Relaxed structures from a DFT study of the reaction Si-H + HF → Si-F + H2 of one molecule with one Si-H bond in silicon-rich hydrogenated amorphous silicon nitride (SiN:H) with 13% H (modelled as Si52N56H16)

They can include metastable forms, forms that only their symmetry keeps from distorting, and reference structures, such as a clean host or a free molecule. Many lattices were held, and may come from another functional. Learned potentials proposed many of the starting structures, and made any amorphous part.

A cell of the film with the gas or its products, at a minimum along the reaction's path (1 F, 17 H, 56 N and 52 Si atoms), relaxed in r2SCAN+rVV10:
126
Lattice="11.4863 -0.1544 0.0192 -0.1547 11.3908 0.1011 0.0189 0.1016 11.1727" pbc="T T T"
H 4.091 8.025 0.091
Si 7.383 6.935 0.198
N 4.778 5.586 0.251
Si 5.026 3.824 0.443
Si 2.102 3.23 0.56
H 7.664 5.6 0.75
N 8.94 10.457 0.777
Si 0.849 10.045 0.91
N 1.519 1.634 0.953
N -0.063 6.682 1.045
H 4.281 10.343 0.962
Si 4.735 7.149 1.1
Si 9.422 8.895 1.264
N 6.355 7.696 1.376
N 7.894 1.48 1.483
Si 10.41 5.221 1.732
N 11.081 9.013 1.694
Si 8.001 11.227 2.009
N 4.701 3.37 2.071
N 2.013 3.936 2.094
Si 4.886 10.792 2.239
Si 0.36 7.76 2.331
N 6.558 10.322 2.321
N 1.775 10.653 2.29
H 7.558 3.811 2.367
Si 1.794 0.942 2.6
H 8.211 5.439 2.582
Si 4.82 1.729 2.738
N 8.648 8.433 2.727
Si 6.941 8.668 2.693
Si 3.5 4.45 2.845
N 2.003 8 2.762
Si 7.764 2.452 2.877
Si 0.504 4.172 2.904
N 9.149 5.717 2.863
Si 3.389 6.868 2.888
F 5.977 5.461 3.07
H 8.794 11.215 3.249
N 3.247 1.408 3.549
Si 2.31 9.581 3.516
N 4.06 9.851 3.549
N 6.308 1.906 3.656
Si 9.338 7.19 3.742
N 11.057 7.207 3.796
N 0.523 1.029 3.888
N 9.157 2.328 3.895
H 6.202 5.705 3.989
Si 10.927 2.296 4.053
N 6.411 8.397 4.319
N 1.136 4.941 4.351
N 4.029 7.242 4.452
Si 4.783 8.79 4.683
H 8.936 2.813 4.771
Si 2.647 4.075 4.927
Si 0.413 6.395 4.909
H 6.708 5.868 5.09
N 1.412 9.884 5.067
Si 0.888 0.063 5.334
Si 3.173 1.825 5.271
Si 6.351 2.102 5.335
N 8.721 7.402 5.366
Si 7.037 7.288 5.492
N 10.975 2.809 5.735
H 6.815 3.48 5.667
N 1.635 7.257 5.704
H 7.351 1.149 5.873
N 4.791 1.699 5.929
Si 3.287 6.699 5.89
N 10.687 5.852 6.088
N 3.18 5.019 6.237
N 2.14 0.854 6.301
Si 1.154 8.714 6.398
N 4.625 9.176 6.371
N 10.975 -0.068 6.458
Si 11.244 4.32 6.664
Si 9.852 7.25 6.69
H 5.014 10.069 6.671
Si 10.788 1.593 6.928
N 10.931 8.587 6.868
N 6.43 7.257 7.122
Si 4.729 7.71 7.33
Si 1.901 5.123 7.425
H 7.733 -0.03 7.64
Si 4.99 1.426 7.63
H 10.383 4.176 7.839
H 8.424 4.362 7.815
Si 10.79 10.052 7.848
Si 2.031 1.304 8.018
N 9.5 1.898 8.048
N 1.937 8.717 8.008
H 4.969 11.375 8.039
N 0.53 2.14 8.084
N 6.469 2.2 8.158
N 7.585 4.773 8.22
N 9.033 7.226 8.24
N 3.569 2.087 8.294
Si 7.465 6.503 8.336
Si 7.923 1.235 8.366
Si 2.329 7.088 8.606
N 2.137 4.233 8.866
N 4.956 4.557 8.913
N 4.079 7.257 8.919
Si 6.451 3.73 8.983
Si 1.272 9.914 9.115
Si 3.6 3.514 9.219
N 9.597 9.94 9.193
Si 10.779 2.247 9.265
N 1.904 0.178 9.39
Si 9.667 8.159 9.618
Si 5.04 6.107 9.765
N 6.65 6.78 9.813
N 1.258 6.446 9.889
N 10.982 3.765 10.032
N 8.1 0.964 10.055
Si 1.081 4.689 10.139
H 8.967 5.269 10.266
N 10.805 0.946 10.383
Si 9.29 11.238 10.42
Si 0.249 7.588 10.646
N 6.504 3.335 10.745
N 1.194 9.096 10.691
Si 0.929 0.658 10.859
N 3.64 3.216 10.897
Si 9.579 4.156 11.023
Si 7.906 2.348 11.131
N 8.826 7.976 11.127

A cell of the film with the gas or its products, at a minimum along the reaction's path (1 F, 17 H, 56 N and 52 Si atoms), relaxed in r2SCAN+rVV10:
126
Lattice="11.4863 -0.1544 0.0192 -0.1547 11.3908 0.1011 0.0189 0.1016 11.1727" pbc="T T T"
H 4.079 8.051 0.103
N 4.76 5.613 0.246
Si 7.382 6.942 0.201
Si 5.02 3.863 0.427
Si 2.08 3.237 0.566
H 7.665 5.609 0.754
N 8.934 10.453 0.778
Si 0.848 10.051 0.923
N 1.506 1.642 0.961
H 4.274 10.394 0.972
N -0.069 6.691 1.056
Si 4.735 7.173 1.103
Si 9.419 8.892 1.269
N 6.354 7.711 1.371
N 7.897 1.468 1.494
Si 10.394 5.233 1.74
N 11.077 9.024 1.705
Si 8.003 11.214 2.015
N 4.766 3.488 2.122
N 1.998 3.934 2.102
H 7.655 3.788 2.339
Si 0.352 7.772 2.343
N 6.556 10.324 2.334
N 1.775 10.668 2.303
Si 4.892 10.803 2.256
Si 1.798 0.956 2.606
H 8.196 5.444 2.642
H 5.76 4.468 2.709
N 8.644 8.433 2.729
Si 6.935 8.662 2.71
Si 4.84 1.756 2.756
N 1.997 8.021 2.764
Si 7.802 2.438 2.888
Si 0.485 4.181 2.915
Si 3.435 4.507 2.862
N 9.147 5.722 2.876
Si 3.389 6.906 2.895
F 6.129 5.369 2.974
H 8.801 11.204 3.252
N 3.26 1.447 3.546
Si 2.312 9.595 3.529
N 4.062 9.868 3.559
N 6.319 1.966 3.671
Si 9.329 7.195 3.759
N 11.052 7.219 3.808
N 0.541 1.044 3.903
N 9.171 2.297 3.925
Si 10.938 2.301 4.075
N 6.409 8.391 4.324
N 1.126 4.954 4.356
N 4.009 7.27 4.459
Si 4.796 8.801 4.693
H 8.938 2.77 4.804
Si 2.631 4.091 4.947
Si 0.403 6.407 4.922
H 6.683 5.829 5.006
N 1.414 9.894 5.079
Si 0.896 0.072 5.348
Si 3.175 1.848 5.28
Si 6.36 2.136 5.36
N 8.706 7.405 5.371
Si 7.008 7.186 5.456
H 6.843 3.499 5.705
N 1.627 7.263 5.717
N 10.983 2.821 5.753
H 7.339 1.151 5.877
N 4.792 1.736 5.939
Si 3.284 6.714 5.897
N 10.682 5.862 6.102
N 3.176 5.032 6.249
N 2.149 0.87 6.31
Si 1.146 8.721 6.408
N 4.63 9.19 6.381
N 10.981 -0.056 6.467
Si 11.24 4.335 6.683
Si 9.831 7.264 6.687
H 5.068 10.062 6.678
Si 10.793 1.602 6.942
N 10.923 8.597 6.872
N 6.421 7.243 7.119
Si 4.739 7.717 7.329
Si 1.902 5.133 7.443
H 7.733 -0.019 7.647
Si 4.991 1.439 7.638
H 8.403 4.364 7.799
H 10.378 4.185 7.857
Si 10.785 10.058 7.853
Si 2.033 1.31 8.032
N 1.928 8.724 8.019
H 4.972 11.386 8.028
N 9.502 1.905 8.058
N 0.533 2.147 8.1
N 6.469 2.209 8.171
N 7.584 4.78 8.238
N 9.026 7.234 8.244
N 3.572 2.088 8.32
Si 7.455 6.514 8.332
Si 7.923 1.244 8.376
Si 2.328 7.098 8.615
N 2.141 4.238 8.886
N 4.951 4.556 8.943
N 4.077 7.269 8.919
Si 6.452 3.739 8.997
Si 1.264 9.919 9.125
Si 3.598 3.512 9.247
N 9.592 9.948 9.197
Si 10.778 2.252 9.278
N 1.901 0.182 9.402
Si 9.662 8.164 9.618
Si 5.037 6.126 9.762
N 6.647 6.787 9.816
N 1.257 6.454 9.902
N 10.979 3.77 10.046
N 8.096 0.972 10.065
Si 1.074 4.7 10.147
H 8.96 5.269 10.269
N 10.799 0.95 10.394
Si 9.285 11.24 10.426
Si 0.244 7.596 10.655
N 1.189 9.104 10.702
N 6.5 3.344 10.765
Si 0.922 0.66 10.867
N 3.637 3.214 10.939
Si 9.574 4.163 11.034
Si 7.905 2.35 11.147
N 8.827 7.978 11.129

A cell of the film with the gas or its products, at a minimum along the reaction's path (1 F, 17 H, 56 N and 52 Si atoms), relaxed in r2SCAN+rVV10:
126
Lattice="11.4863 -0.1544 0.0192 -0.1547 11.3908 0.1011 0.0189 0.1016 11.1727" pbc="T T T"
N 4.774 5.66 0.206
Si 7.394 6.981 0.151
Si 5.043 3.907 0.417
Si 2.118 3.298 0.531
H 7.682 5.638 0.678
N 8.951 10.535 0.752
N 1.53 1.703 0.922
Si 0.851 10.111 0.874
H 4.243 10.401 0.915
N -0.053 6.75 1.001
Si 4.739 7.216 1.057
Si 9.422 8.964 1.232
N 6.371 7.687 1.383
N 7.903 1.579 1.478
Si 10.437 5.281 1.688
N 11.084 9.077 1.658
Si 8.143 -0.086 1.864
N 4.769 3.501 2.077
N 2.04 3.998 2.069
N 6.544 10.377 2.233
Si 4.869 10.853 2.18
Si 0.365 7.824 2.29
N 1.774 10.72 2.257
H 7.468 3.894 2.463
Si 1.795 1.008 2.57
H 8.241 5.445 2.583
Si 4.815 1.814 2.691
N 2.01 8.068 2.718
N 8.652 8.494 2.691
Si 6.943 8.731 2.659
Si 3.51 4.525 2.84
N 9.176 5.772 2.807
Si 7.742 2.521 2.905
Si 0.523 4.234 2.875
Si 3.402 6.948 2.857
H 8.745 11.268 3.228
N 3.258 1.475 3.516
Si 2.309 9.648 3.483
N 4.058 9.931 3.517
N 6.284 1.927 3.653
Si 9.345 7.238 3.697
N 11.068 7.257 3.754
N 0.521 1.098 3.851
N 9.148 2.369 3.893
Si 10.92 2.366 4.024
N 1.158 4.981 4.332
N 6.416 8.502 4.283
N 4.034 7.327 4.415
F 6.73 5.906 4.593
Si 4.794 8.877 4.657
H 8.903 2.74 4.816
Si 2.692 4.102 4.918
Si 0.422 6.444 4.873
N 1.406 9.948 5.027
Si 6.339 1.162 5.157
H 6.455 11.093 5.217
Si 0.874 0.126 5.296
Si 3.231 1.816 5.268
N 8.718 7.442 5.313
Si 7.03 7.297 5.368
N 10.98 2.874 5.708
H 6.079 4.073 5.671
N 1.637 7.32 5.661
Si 3.285 6.757 5.841
N 4.824 1.462 5.925
H 7.461 1.763 5.91
N 10.695 5.917 6.054
H 5.517 4.149 6.152
N 3.176 5.082 6.214
N 2.117 0.909 6.267
N 10.961 -0.001 6.42
Si 1.151 8.776 6.358
N 4.631 9.221 6.355
Si 11.245 4.386 6.638
Si 9.843 7.318 6.638
H 5.008 10.109 6.681
N 10.928 8.654 6.826
Si 10.792 1.659 6.9
N 6.418 7.2 7
Si 4.739 7.733 7.268
Si 1.901 5.184 7.401
H 7.728 0.071 7.591
Si 5.021 1.446 7.65
H 10.378 4.244 7.81
H 8.427 4.393 7.774
Si 10.787 10.119 7.808
Si 2.037 1.37 7.976
N 9.511 1.967 8.027
N 1.932 8.781 7.969
H 5.161 0.038 8.106
N 0.539 2.207 8.051
N 3.581 2.169 8.218
N 6.467 2.264 8.176
N 7.617 4.819 8.221
N 9.019 7.303 8.187
Si 7.466 6.546 8.269
Si 7.928 1.32 8.351
Si 2.334 7.154 8.562
N 2.155 4.298 8.845
N 4.97 4.617 8.889
N 4.089 7.314 8.866
Si 6.464 3.793 8.972
Si 1.275 9.984 9.074
Si 10.794 2.315 9.236
Si 3.618 3.571 9.19
N 9.597 10.011 9.159
N 1.919 0.248 9.354
Si 9.657 8.227 9.573
Si 5.047 6.173 9.719
N 6.654 6.85 9.754
N 1.269 6.516 9.854
N 8.114 1.04 10.04
N 11.006 3.829 10.003
Si 1.099 4.76 10.112
H 9.014 5.355 10.232
N 10.82 1.014 10.353
Si 9.303 11.31 10.392
Si 0.25 7.656 10.602
N 1.19 9.167 10.65
N 6.523 3.423 10.739
Si 0.944 0.726 10.825
N 3.666 3.266 10.879
Si 9.602 4.226 10.986
Si 7.921 2.429 11.117
N 8.817 8.052 11.088
H 4.152 8.215 11.217

A cell of the film after the reaction, with the volatile product taken out (1 F, 15 H, 56 N and 52 Si atoms), relaxed in r2SCAN+rVV10:
124
Lattice="11.4863 -0.1544 0.0192 -0.1547 11.3908 0.1011 0.0189 0.1016 11.1727" pbc="T T T"
N 4.773 5.663 0.208
Si 7.397 6.979 0.155
Si 5.045 3.91 0.415
Si 2.12 3.297 0.531
H 7.687 5.635 0.68
N 8.95 10.531 0.75
N 1.532 1.702 0.921
Si 0.855 10.11 0.876
H 4.255 10.401 0.916
N -0.055 6.751 1.003
Si 4.741 7.218 1.06
Si 9.425 8.962 1.234
N 6.374 7.683 1.387
N 7.906 1.573 1.471
Si 10.436 5.279 1.687
N 11.086 9.079 1.661
Si 8.147 -0.09 1.865
N 4.773 3.505 2.075
N 2.043 3.999 2.067
N 6.55 10.372 2.247
Si 4.876 10.85 2.185
Si 0.364 7.825 2.293
N 1.78 10.718 2.258
H 7.48 3.893 2.438
Si 1.801 1.007 2.568
H 8.241 5.437 2.582
Si 4.822 1.817 2.686
N 2.008 8.067 2.719
N 8.656 8.492 2.695
Si 6.947 8.722 2.666
Si 3.513 4.527 2.836
N 9.175 5.768 2.807
Si 7.752 2.524 2.893
Si 0.526 4.234 2.873
Si 3.4 6.947 2.857
H 8.754 11.271 3.227
N 3.264 1.478 3.513
Si 2.314 9.646 3.484
N 4.064 9.926 3.518
N 6.296 1.937 3.64
Si 9.343 7.232 3.7
N 11.066 7.256 3.757
N 0.529 1.097 3.852
N 9.158 2.379 3.882
Si 10.93 2.365 4.023
N 1.159 4.987 4.329
N 6.414 8.463 4.282
N 4.028 7.325 4.415
F 6.676 5.829 4.717
Si 4.797 8.867 4.657
H 8.916 2.774 4.795
Si 2.69 4.113 4.914
Si 0.423 6.445 4.874
N 1.41 9.947 5.028
Si 6.34 1.199 5.155
H 6.411 11.12 5.233
Si 0.884 0.126 5.297
Si 3.225 1.839 5.259
N 8.707 7.414 5.315
Si 7.018 7.265 5.385
N 10.985 2.873 5.706
N 1.638 7.318 5.664
Si 3.288 6.758 5.846
N 4.833 1.558 5.914
H 7.478 1.774 5.9
N 10.7 5.913 6.057
N 3.19 5.08 6.213
N 2.131 0.911 6.265
N 10.97 -0.002 6.42
Si 1.149 8.774 6.358
N 4.632 9.226 6.352
Si 11.253 4.384 6.637
Si 9.841 7.311 6.639
H 5.032 10.107 6.67
N 10.923 8.652 6.821
Si 10.798 1.659 6.899
N 6.416 7.223 7.022
Si 4.737 7.743 7.276
Si 1.911 5.181 7.399
H 7.73 0.077 7.58
Si 5.024 1.475 7.635
H 10.39 4.241 7.811
H 8.438 4.408 7.787
Si 10.787 10.115 7.806
H 5.169 0.053 8.045
Si 2.043 1.368 7.977
N 9.516 1.967 8.025
N 1.929 8.779 7.969
N 0.544 2.204 8.051
N 3.583 2.168 8.229
N 6.474 2.274 8.171
N 7.608 4.827 8.202
N 9.021 7.301 8.19
Si 7.932 1.323 8.345
Si 7.464 6.554 8.276
Si 2.334 7.153 8.563
N 2.157 4.298 8.846
N 4.969 4.621 8.892
N 4.086 7.32 8.872
Si 6.465 3.801 8.968
Si 1.273 9.981 9.074
Si 10.798 2.311 9.235
Si 3.619 3.573 9.194
N 9.596 10.01 9.157
N 1.92 0.244 9.352
Si 9.659 8.227 9.575
Si 5.046 6.177 9.722
N 6.655 6.851 9.762
N 1.266 6.514 9.853
N 8.114 1.038 10.034
N 11.007 3.825 10.003
Si 1.099 4.758 10.111
H 9.011 5.347 10.223
N 10.821 1.01 10.352
Si 9.302 11.308 10.39
Si 0.25 7.655 10.603
N 6.526 3.425 10.735
N 1.191 9.165 10.651
Si 0.946 0.723 10.825
N 3.667 3.268 10.881
Si 9.602 4.223 10.984
Si 7.922 2.426 11.111
N 8.82 8.049 11.091
H 4.158 8.22 11.22

A cell of the film with the gas or its products, at a minimum along the reaction's path (1 F, 17 H, 56 N and 52 Si atoms), relaxed in r2SCAN+rVV10:
126
Lattice="11.2671 -0.0066 -0.0688 -0.0067 11.2445 -0.048 -0.0685 -0.0476 11.0235" pbc="T T T"
H 0.173 4.357 0.152
Si 9.157 6.734 0.166
H 5.382 8.705 0.277
Si 2.03 0.151 0.582
H 0.578 0.401 0.589
H 9.57 1.286 0.581
N 2.811 1.659 0.617
N 4.836 5.918 0.605
Si 2.315 7.415 0.636
N 7.697 6.018 0.734
Si 3.492 4.788 0.763
Si 0.16 8.429 0.812
Si 8.15 1.153 0.946
H 10.215 10.828 1.165
N 7.411 2.634 1.387
F 9.536 4.115 1.423
N 2.243 5.824 1.402
N 5.062 0.746 1.515
N 10.056 7.555 1.48
H 10.463 3.98 1.657
N 3.549 8.197 1.738
N 4.09 3.606 1.943
Si 3.805 1.886 2.023
Si 4.748 6.995 1.968
N 2.323 10.567 2.026
H 0.385 3.793 2.151
N 10.428 10.817 2.166
N 7.751 0.174 2.292
Si 7.278 5.983 2.404
N 6.302 7.422 2.426
Si 0.675 9.981 2.361
Si 6.093 0.273 2.772
Si 3.573 9.569 2.826
Si 7.303 2.955 3.107
N 6.55 4.542 3.061
Si 2.474 5.944 3.117
Si 9.008 10.693 3.096
Si 9.421 7.689 3.208
N 5.391 9.982 3.164
Si 4.858 4.454 3.308
N 4.182 6.028 3.303
N 8.607 6.186 3.384
N 8.348 9.087 3.36
Si 6.605 8.713 3.494
Si 0.501 3.852 3.641
H 0.661 9.29 3.634
N 3.325 1.506 3.736
N 6.137 1.748 3.765
N 2.058 4.459 3.853
N 1.658 7.116 4.043
H 1.145 11.205 3.959
N 8.783 3.155 4.122
N 0.25 2.292 4.26
N 10.813 5.033 4.326
Si 1.685 1.245 4.429
Si 9.093 4.896 4.442
N 9.383 0.334 4.581
N 10.379 7.707 4.676
Si 4.764 2.017 4.775
N 4.523 3.731 4.844
Si 2.339 8.547 4.84
Si 9.925 1.938 4.935
Si 0.292 6.493 4.936
H 5.677 7.272 5.031
N 6.327 8.057 5.027
Si 2.92 4.258 5.345
H 8.554 5.21 5.782
N 1.058 9.441 5.779
Si 9.004 10.536 5.865
Si 10.587 8.857 5.973
N 1.817 1.084 6.132
N 3.347 7.82 6.133
N 7.233 10.473 6.056
H 7.646 1.738 6.267
N 5.092 1.336 6.37
Si 6.408 8.985 6.447
N 0.898 6.467 6.539
Si 2.663 6.268 6.609
H 10.385 4.497 6.726
Si 6.712 0.742 6.836
N 10.227 1.938 6.802
Si 2.146 2.677 6.795
Si 1.654 10.742 6.774
H 8.016 7.401 6.975
Si 4.156 8.894 7.241
N 7.402 8.044 7.477
N 3.191 10.327 7.465
Si 10.183 0.273 7.559
Si 4.224 2.273 7.567
Si 10.695 3.409 7.652
N 10.329 8.203 7.652
H 7.473 3.433 7.943
N 1.168 3.418 8.034
N 0.469 10.866 8.045
H 5.078 3.36 8.096
Si 0.374 7.106 8.065
N 2.934 5.896 8.298
H 5.808 5.916 8.587
N 1.551 8.209 8.665
N 9.148 10.726 8.785
N 3.353 1.482 8.882
N 4.269 8.241 8.857
Si 1.849 4.722 9
Si 3.439 11.033 9.011
Si 7.834 0.603 9.056
Si 8.217 2.938 9.144
N 9.801 3.696 9.13
Si 7.144 7.743 9.116
Si 9.632 9.033 9.133
N 0.42 5.759 9.226
N 6.501 6.147 9.298
Si 2.896 7.356 9.336
Si 0.962 9.7 9.29
N 4.934 10.71 9.76
Si 5.416 9.04 9.883
N 8.637 7.88 9.957
N 2.241 10.47 10.118
Si 10.468 4.986 10.15
Si 3.496 2.429 10.3
N 2.86 4.033 10.296
N 10.94 9.221 10.263
N 5.227 2.307 10.47
N 7.215 0.371 10.676
Si 6.262 5.461 10.835
Si 5.54 0.654 10.892
Si 6.639 3.243 10.922

A cell of the film with the gas or its products, at a minimum along the reaction's path (1 F, 17 H, 56 N and 52 Si atoms), relaxed in r2SCAN+rVV10:
126
Lattice="11.2671 -0.0066 -0.0688 -0.0067 11.2445 -0.048 -0.0685 -0.0476 11.0235" pbc="T T T"
H 11.223 4.318 0.136
Si 9.138 6.787 0.209
H 5.368 8.739 0.317
Si 2.041 0.163 0.643
H 9.587 1.278 0.614
N 4.822 5.944 0.646
H 0.589 0.355 0.72
N 2.805 1.678 0.659
Si 2.302 7.453 0.672
Si 3.467 4.819 0.799
N 7.703 6.022 0.79
Si 0.151 8.473 0.855
Si 8.167 1.199 0.987
H 10.199 10.843 1.224
N 7.509 2.731 1.42
N 2.222 5.862 1.427
N 10.043 7.601 1.521
N 5.067 0.799 1.559
N 3.539 8.227 1.778
N 4.071 3.639 1.978
Si 4.724 7.017 2.011
Si 3.79 1.92 2.067
F 11.234 3.816 2.1
N 2.343 10.591 2.086
N 10.415 10.836 2.225
N 7.745 0.224 2.332
Si 0.679 10.024 2.404
Si 7.261 6.014 2.453
N 6.281 7.446 2.468
Si 6.087 0.312 2.815
Si 3.572 9.588 2.878
N 6.527 4.577 3.107
Si 2.43 5.964 3.143
Si 8.991 10.726 3.144
Si 7.301 3.001 3.152
Si 9.408 7.726 3.247
N 5.385 10.018 3.202
Si 4.831 4.487 3.344
N 4.143 6.053 3.341
N 8.603 6.211 3.417
N 8.326 9.12 3.397
Si 6.589 8.743 3.533
Si 0.408 3.89 3.696
H 0.672 9.313 3.666
N 3.309 1.538 3.777
N 6.126 1.794 3.801
N 1.99 4.468 3.846
H 1.13 0.007 4.035
N 1.632 7.135 4.091
N 8.767 3.201 4.174
N 0.226 2.328 4.327
N 10.778 5.077 4.428
Si 1.663 1.29 4.473
Si 9.064 4.941 4.511
N 9.354 0.368 4.629
N 10.356 7.752 4.72
Si 4.744 2.058 4.811
N 4.479 3.768 4.874
Si 2.323 8.57 4.88
Si 9.904 1.968 4.984
Si 0.263 6.535 4.995
H 5.654 7.304 5.071
N 6.308 8.087 5.066
Si 2.862 4.282 5.348
H 8.483 5.258 5.833
N 1.044 9.471 5.818
Si 8.98 10.572 5.913
Si 10.569 8.897 6.021
N 7.208 10.506 6.102
N 1.8 1.113 6.175
N 3.326 7.844 6.176
H 7.628 1.767 6.303
N 5.074 1.386 6.409
Si 6.386 9.015 6.487
Si 2.631 6.294 6.646
N 0.869 6.511 6.595
H 10.382 4.524 6.693
N 10.2 1.972 6.845
Si 2.114 2.715 6.827
Si 1.639 10.772 6.812
Si 6.689 0.779 6.877
H 7.999 7.432 7.019
Si 4.136 8.921 7.28
N 7.381 8.074 7.517
N 3.178 10.36 7.507
Si 10.166 0.31 7.602
Si 4.194 2.321 7.602
Si 10.658 3.467 7.656
N 10.307 8.244 7.704
H 7.366 3.446 7.96
H 5.037 3.413 8.136
N 1.133 3.472 8.055
Si 0.352 7.147 8.122
N 0.451 10.893 8.078
N 2.906 5.926 8.336
H 5.797 5.956 8.644
N 1.533 8.246 8.713
N 9.132 10.773 8.832
N 3.34 1.521 8.923
N 4.251 8.275 8.899
Si 1.82 4.756 9.043
Si 7.819 0.652 9.093
Si 8.167 2.994 9.14
N 9.709 3.813 9.079
Si 3.426 11.072 9.051
Si 7.125 7.788 9.158
Si 9.613 9.081 9.184
N 0.399 5.799 9.29
Si 0.945 9.739 9.333
N 6.492 6.19 9.354
Si 2.878 7.387 9.374
H 0.425 1.77 9.807
N 4.921 10.751 9.806
Si 5.396 9.078 9.923
N 8.606 7.941 10.014
Si 10.399 5.034 10.161
N 2.224 10.511 10.158
Si 3.482 2.462 10.345
N 2.832 4.06 10.335
N 10.923 9.267 10.309
H -0.065 1.843 10.365
N 5.218 2.351 10.519
N 7.209 0.436 10.72
Si 5.532 0.697 10.935
Si 6.252 5.492 10.885
Si 6.642 3.282 10.956

A cell of the film after the reaction, with the volatile product taken out (1 F, 15 H, 56 N and 52 Si atoms), relaxed in r2SCAN+rVV10:
124
Lattice="11.2671 -0.0066 -0.0688 -0.0067 11.2445 -0.048 -0.0685 -0.0476 11.0235" pbc="T T T"
H 0 4.344 0.227
Si 9.139 6.777 0.208
H 5.367 8.733 0.315
Si 2.016 0.189 0.622
H 0.565 0.44 0.636
H 9.587 1.286 0.6
N 4.823 5.947 0.649
N 2.81 1.688 0.652
Si 2.301 7.454 0.67
Si 3.47 4.822 0.8
N 7.702 6.019 0.792
Si 0.147 8.467 0.854
Si 8.171 1.2 0.984
H 10.205 10.858 1.216
N 7.51 2.731 1.421
N 2.224 5.865 1.428
N 10.041 7.594 1.52
N 5.065 0.8 1.557
N 3.535 8.234 1.775
N 4.071 3.642 1.979
Si 4.723 7.023 2.012
Si 3.789 1.923 2.064
F 11.239 3.816 2.106
N 2.313 10.603 2.064
N 10.417 10.845 2.217
N 7.747 0.228 2.33
Si 0.668 10.016 2.406
Si 7.259 6.014 2.454
N 6.28 7.448 2.468
Si 6.088 0.315 2.812
Si 3.559 9.603 2.864
N 6.526 4.578 3.109
Si 2.429 5.966 3.145
Si 8.993 10.728 3.139
Si 7.301 3.001 3.152
Si 9.406 7.724 3.247
N 5.381 10.021 3.197
Si 4.83 4.489 3.346
N 4.142 6.056 3.342
N 8.602 6.209 3.419
N 8.327 9.121 3.392
Si 6.587 8.747 3.529
Si 0.409 3.888 3.702
H 0.664 9.318 3.675
N 3.308 1.537 3.774
N 6.125 1.795 3.799
N 1.989 4.47 3.851
H 1.134 0.003 4.042
N 1.629 7.137 4.091
N 8.767 3.199 4.175
N 0.227 2.326 4.33
N 10.776 5.072 4.439
Si 1.664 1.287 4.474
Si 9.062 4.938 4.514
N 9.358 0.365 4.627
N 10.354 7.75 4.72
Si 4.744 2.057 4.808
N 4.478 3.767 4.875
Si 2.317 8.575 4.879
Si 9.905 1.966 4.985
Si 0.262 6.533 4.997
H 5.655 7.307 5.066
N 6.308 8.09 5.062
Si 2.862 4.283 5.353
H 8.479 5.255 5.835
N 1.039 9.474 5.822
Si 8.98 10.569 5.911
Si 10.567 8.894 6.022
N 7.209 10.505 6.099
N 1.803 1.114 6.176
N 3.324 7.848 6.172
H 7.629 1.766 6.305
N 5.075 1.382 6.404
Si 6.385 9.015 6.486
Si 2.631 6.296 6.644
N 0.87 6.511 6.596
H 10.374 4.525 6.741
N 10.201 1.968 6.845
Si 2.119 2.711 6.834
Si 1.637 10.774 6.816
Si 6.689 0.776 6.875
H 7.995 7.429 7.016
Si 4.135 8.923 7.279
N 7.379 8.072 7.515
N 3.176 10.36 7.507
Si 10.163 0.307 7.602
Si 4.203 2.319 7.599
Si 10.669 3.447 7.678
N 10.306 8.241 7.705
H 7.407 3.462 7.965
H 5.05 3.409 8.13
N 1.141 3.453 8.073
Si 0.351 7.143 8.123
N 0.45 10.9 8.086
N 2.906 5.926 8.334
H 5.796 5.952 8.645
N 1.531 8.244 8.714
N 9.128 10.766 8.83
N 3.351 1.521 8.921
N 4.251 8.273 8.896
Si 1.824 4.753 9.044
Si 7.813 0.644 9.094
N 9.748 3.753 9.126
Si 3.427 11.071 9.052
Si 8.181 2.979 9.153
Si 7.125 7.784 9.158
Si 9.612 9.076 9.184
N 0.398 5.792 9.288
Si 0.945 9.738 9.334
N 6.491 6.187 9.354
Si 2.879 7.387 9.373
N 4.922 10.748 9.806
Si 5.396 9.075 9.922
N 8.609 7.931 10.011
Si 10.417 5.017 10.178
N 2.226 10.51 10.156
Si 3.491 2.467 10.34
N 2.842 4.065 10.334
N 10.923 9.264 10.309
N 5.224 2.351 10.518
N 7.208 0.429 10.723
Si 5.532 0.695 10.935
Si 6.251 5.491 10.886
Si 6.646 3.282 10.957
